Relaxed crystal structures

SrPr2Sc2O7 (I4/mmm), relaxed in r2SCAN:
{"group": "I4/mmm", "cell": {"a": 4.033, "c": 20.683}, "sites": [["Sr", "2a", 0, 0, 0], ["Pr", "4e", 0, 0, 0.1823], ["Sc", "4e", 0, 0, 0.4015], ["O", "2b", 0, 0, 0.5], ["O", "4e", 0, 0, 0.2928], ["O", "8g", 0, 0.5, 0.1084]]}

BaSr2Zr2O7 (I4/mmm), relaxed in r2SCAN:
{"group": "I4/mmm", "cell": {"a": 4.168, "c": 21.083}, "sites": [["Ba", "2a", 0, 0, 0], ["Sr", "4e", 0, 0, 0.1867], ["Zr", "4e", 0, 0, 0.3981], ["O", "2b", 0, 0, 0.5], ["O", "4e", 0, 0, 0.3003], ["O", "8g", 0, 0.5, 0.1013]]}

SrLa2Al2O7 (I4mm), relaxed in r2SCAN:
{"group": "I4mm", "cell": {"a": 3.777, "c": 20.042}, "sites": [["La", "2a", 0, 0, 0], ["La", "2a", 0, 0, 0.1877], ["Sr", "2a", 0, 0, 0.8225], ["Al", "2a", 0, 0, 0.4065], ["Al", "2a", 0, 0, 0.5985], ["O", "2a", 0, 0, 0.5051], ["O", "2a", 0, 0, 0.3071], ["O", "2a", 0, 0, 0.6982], ["O", "4b", 0, 0.5, 0.1011], ["O", "4b", 0, 0.5, 0.9114]]}

SrAc2Sc2O7 (I4/mmm), relaxed in r2SCAN:
{"group": "I4/mmm", "cell": {"a": 4.075, "c": 21.39}, "sites": [["Sr", "2a", 0, 0, 0], ["Ac", "4e", 0, 0, 0.1812], ["Sc", "4e", 0, 0, 0.4059], ["O", "2b", 0, 0, 0.5], ["O", "4e", 0, 0, 0.2965], ["O", "8g", 0, 0.5, 0.1034]]}

SrAc2Sc2O7 (I4mm), relaxed in r2SCAN:
{"group": "I4mm", "cell": {"a": 4.077, "c": 21.07}, "sites": [["Ac", "2a", 0, 0, 0], ["Ac", "2a", 0, 0, 0.191], ["Sr", "2a", 0, 0, 0.8237], ["Sc", "2a", 0, 0, 0.4051], ["Sc", "2a", 0, 0, 0.6035], ["O", "2a", 0, 0, 0.5072], ["O", "2a", 0, 0, 0.3058], ["O", "2a", 0, 0, 0.709], ["O", "4b", 0, 0.5, 0.1079], ["O", "4b", 0, 0.5, 0.914]]}
